Relaxed point defects in ZrTeRu (F-43m)

Each is one defect in a periodic cell, named by the atoms that it adds and removes. Nearby atoms may have rearranged, and its site needn't be the most stable one. Unless it was free, the lattice is the bulk crystal's, which may come from another functional.

One interstitial H atom (HRu16Te16Zr16, atomic moments summing to 0.7 μB), loosely relaxed in r2SCAN+rVV10:
49
Lattice="-6.2724 6.2724 -6.2724 6.2724 6.2724 -6.2724 -6.2724 -6.2724 -6.2724" pbc="T T T"
Ru -7.816 4.691 -17.23
Te -6.253 6.262 -15.672
Te -3.014 9.392 -15.557
Ru -7.832 1.549 -14.092
Ru -4.693 4.693 -14.11
Ru -1.523 7.8 -14.064
Te -9.398 -0.01 -12.524
Zr -9.39 3.142 -12.543
Te -6.261 3.118 -12.528
Zr -3.156 3.116 -12.541
Zr -6.257 6.252 -12.534
Te -3.12 6.253 -12.528
Zr -3.109 9.385 -12.498
Ru -4.689 1.544 -10.963
Ru -7.813 4.679 -10.958
Ru -1.565 4.679 -10.968
Ru -4.689 7.817 -10.963
Zr -9.382 -0.01 -9.384
Te -6.257 -0.019 -9.393
Zr -3.119 -0.02 -9.394
Zr -6.221 3.116 -9.384
Te -3.119 3.118 -9.396
Zr 0.013 3.142 -9.382
Te -6.259 6.253 -9.395
Zr -3.121 6.253 -9.392
Te 0.013 6.251 -9.395
Te -3.124 9.389 -9.392
Zr 0.012 9.387 -9.392
Te 3.139 9.393 -9.404
Ru -4.69 -1.595 -7.841
Ru -1.546 1.549 -7.835
Ru -4.684 4.694 -7.816
Ru 1.585 4.677 -7.813
Te -6.363 -3.153 -6.363
Te -3.12 -0.022 -6.256
Zr -3.118 3.115 -6.26
Te 0.017 3.116 -6.26
Zr -6.267 6.262 -6.268
Zr 0.013 6.252 -6.259
Te 3.15 6.253 -6.259
Zr -6.242 -0.04 -6.243
Te -6.246 3.121 -6.246
Ru -4.688 -4.667 -4.69
H -4.686 -2.909 -4.687
Ru -4.689 1.547 -4.691
Ru -1.562 4.69 -4.696
Zr 0.004 3.113 -3.155
Zr -3.136 -0.039 -3.137
Ru -1.581 1.528 -1.589

One interstitial H atom (HRu36Te36Zr36, charge +1), relaxed in r2SCAN+rVV10:
109
Lattice="0 -6.2724 12.5449 12.5449 0 6.2724 -6.2724 12.5449 0" pbc="T T T"
Ru 1.569 1.691 1.568
Ru -1.574 4.696 1.56
Te 0.004 0.006 3.128
Zr 3.146 0.003 3.144
Zr -3.136 6.266 3.134
Te -0.002 6.268 3.135
Zr 3.139 6.267 3.142
Te -3.138 9.403 3.131
Zr 0.001 9.404 3.136
Te 0.007 12.535 3.138
Te 3.222 3.134 3.226
Zr -0.033 3.167 3.172
Ru 1.577 -1.557 4.691
Ru 4.717 1.547 4.72
Ru -1.56 1.57 4.697
Ru 1.575 4.697 4.713
Ru -1.567 7.838 4.701
Ru 4.706 7.838 4.706
Ru 1.569 10.966 4.704
Zr 0.005 -0.002 6.271
Te 3.135 -0.009 6.281
Zr 6.277 -0.016 6.281
Te 9.401 -0.009 6.267
Zr -3.135 3.131 6.274
Te -0.001 3.129 6.287
Zr 3.137 3.127 6.309
Te 6.267 3.127 6.28
Zr 9.381 3.125 6.271
Te -3.136 6.264 6.266
Zr 0.001 6.267 6.276
Te 3.138 6.267 6.278
Zr 6.273 6.264 6.275
Te 9.402 6.267 6.267
Zr -3.132 9.404 6.264
Te -0.001 9.399 6.272
Zr 3.138 9.403 6.273
Te 6.272 9.402 6.269
Ru 4.704 -1.576 7.843
Ru 1.568 1.564 7.849
Ru 7.838 1.56 7.843
Ru -1.57 4.703 7.844
Ru 4.703 4.698 7.849
Ru -4.704 7.838 7.83
Ru 1.568 7.837 7.841
Ru 7.841 7.84 7.838
Ru 4.715 10.987 7.832
Zr 0.002 -3.145 9.372
Te 3.132 -3.145 9.394
Te -0.009 -0.005 9.407
Zr 3.136 -0.008 9.415
Te 6.268 -0.009 9.411
Zr 9.41 -0.004 9.406
Te -3.141 3.133 9.41
Zr -0.002 3.134 9.418
Te 3.132 3.129 9.423
Zr 6.268 3.127 9.416
Te 9.395 3.129 9.406
Zr -3.137 6.27 9.406
Te -0.003 6.267 9.41
Zr 3.136 6.268 9.411
Te 6.273 6.266 9.406
Zr 0.003 9.403 9.41
Te 3.138 9.405 9.402
Zr 6.277 9.407 9.401
Ru 1.56 -1.576 10.971
Ru 7.844 -1.571 10.974
Ru -1.572 1.569 10.98
Ru 4.702 1.561 10.983
Ru -4.71 4.715 10.984
Ru 1.564 4.703 10.982
Ru 7.841 4.7 10.976
Ru -1.575 7.843 10.983
Ru 4.708 7.841 10.97
Te -0.09 -3.139 12.453
Zr 3.172 -3.105 12.511
Te 6.285 -3.142 12.545
Zr 9.416 -3.141 12.537
Zr -0.003 -0.003 12.545
Te 3.131 -0.004 12.548
Zr 6.275 -0.006 12.548
Te 9.408 -0.004 12.54
Zr -3.138 3.135 12.547
Te -0.006 3.133 12.549
Te 6.271 3.128 12.545
Te -3.142 6.279 12.547
Zr 0.002 6.27 12.548
Te 3.139 6.266 12.539
Zr 6.274 6.266 12.538
Te 6.275 9.406 12.526
Zr 3.135 3.131 12.55
Ru 7.844 -4.71 14.11
H 1.566 -2.956 14.111
Ru 4.71 -1.577 14.122
Ru 10.98 -1.57 14.102
Ru 1.565 1.559 14.115
Ru 7.842 1.565 14.114
Ru -1.577 4.715 14.12
Ru 4.705 4.698 14.11
Zr 6.303 -3.148 15.683
Te 9.411 -3.144 15.67
Te 6.274 -0.005 15.684
Zr 9.41 -0.005 15.68
Te 3.135 3.127 15.679
Zr 6.274 3.131 15.681
Zr 3.134 6.257 15.673
Te 6.27 6.265 15.667
Ru 10.965 -4.725 17.232
Ru 7.841 -1.576 17.249
Zr 12.54 -6.27 18.809

One interstitial H atom (HRu36Te36Zr36, charge -1), relaxed in r2SCAN+rVV10:
109
Lattice="0 -6.2724 12.5449 12.5449 0 6.2724 -6.2724 12.5449 0" pbc="T T T"
Zr -0.002 0 0.007
Ru 1.571 1.567 1.57
Ru -1.569 4.706 1.568
Te 0 -0.006 3.15
Zr 3.135 -0.002 3.141
Zr 0.001 3.135 3.122
Te 3.139 3.135 3.135
Zr -3.137 6.269 3.137
Te 0 6.273 3.135
Te -3.144 9.41 3.141
Zr -0.001 9.409 3.132
Ru 1.563 -1.563 4.71
Ru -1.568 1.571 4.67
Ru 4.709 1.568 4.704
Ru 1.578 4.713 4.696
Ru -1.57 7.845 4.699
Ru 4.704 7.843 4.706
Ru 1.566 10.979 4.702
Te 0.025 3.161 6.243
Te -0.001 -3.126 6.267
Te 3.12 -0.007 6.268
Zr 6.27 0.001 6.271
Te 9.403 -0.001 6.268
Zr -0.063 0.065 6.338
Zr -3.072 3.074 6.335
Zr 3.155 3.134 6.274
Te 6.278 3.14 6.268
Zr 9.409 3.139 6.273
Te -3.141 6.258 6.265
Zr 0 6.286 6.272
Te 3.138 6.271 6.27
Zr 6.278 6.272 6.272
Zr -3.14 9.408 6.271
Te -0.005 9.409 6.268
Zr 3.136 9.408 6.272
Te 6.269 9.408 6.275
Ru 4.705 -1.569 7.837
H -1.556 1.562 7.844
Ru 1.605 1.568 7.839
Ru 7.836 1.57 7.837
Ru -1.569 4.741 7.838
Ru 4.707 4.708 7.84
Ru -4.705 7.841 7.838
Ru 1.569 7.842 7.838
Ru 7.838 7.841 7.844
Ru 4.702 10.976 7.84
Zr -0.066 3.065 9.341
Zr 0.001 -3.153 9.408
Te 3.136 -3.139 9.408
Te 0.025 -0.032 9.434
Zr 3.153 0 9.408
Te 6.272 -0.005 9.405
Zr 9.41 0 9.395
Te 3.121 3.137 9.409
Zr 6.274 3.136 9.411
Te 9.401 3.137 9.42
Te -3.165 3.16 9.433
Zr -3.135 6.284 9.407
Te 0.002 6.251 9.409
Zr 3.136 6.267 9.409
Te 6.273 6.267 9.41
Zr -0.001 9.399 9.405
Te 3.134 9.402 9.407
Zr 6.273 9.408 9.414
Ru 1.577 -1.576 10.985
Ru 7.834 -1.576 10.968
Ru -1.568 1.568 11.012
Ru 4.705 1.571 10.976
Ru -4.713 4.712 10.986
Ru 1.566 4.701 10.972
Ru 7.844 4.703 10.979
Ru -1.566 7.839 10.978
Ru 4.704 7.838 10.975
Zr 9.411 -3.154 12.545
Te -0.001 -3.14 12.542
Zr 3.142 -3.143 12.549
Te 6.273 -3.143 12.542
Te 3.134 -0.004 12.544
Zr 6.262 0 12.545
Te 9.382 -0.028 12.519
Te 0.003 3.136 12.527
Zr 3.138 3.136 12.541
Te 6.284 3.139 12.54
Te -3.138 6.268 12.546
Zr 0.003 6.266 12.542
Te 3.132 6.264 12.539
Zr 6.275 6.271 12.544
Zr 0.001 -0.001 12.56
Zr -3.135 3.133 12.562
Ru 7.842 -4.707 14.113
Ru 4.707 -1.57 14.113
Ru 10.978 -1.604 14.114
Ru 1.571 1.571 14.113
Ru 7.808 1.57 14.113
Ru -1.567 4.705 14.115
Ru 4.702 4.709 14.113
Zr 9.474 0.063 15.619
Zr 6.28 -3.135 15.682
Te 9.404 -3.125 15.684
Zr 3.145 0.002 15.679
Te 6.286 -0.005 15.682
Te 3.132 3.136 15.677
Zr 6.259 3.135 15.681
Te -0.003 6.271 15.677
Zr 3.136 6.274 15.679
Te 6.268 6.269 15.681
Ru 7.846 -1.562 17.245
Ru 10.974 -4.705 17.251
Te 9.404 -0.004 18.804
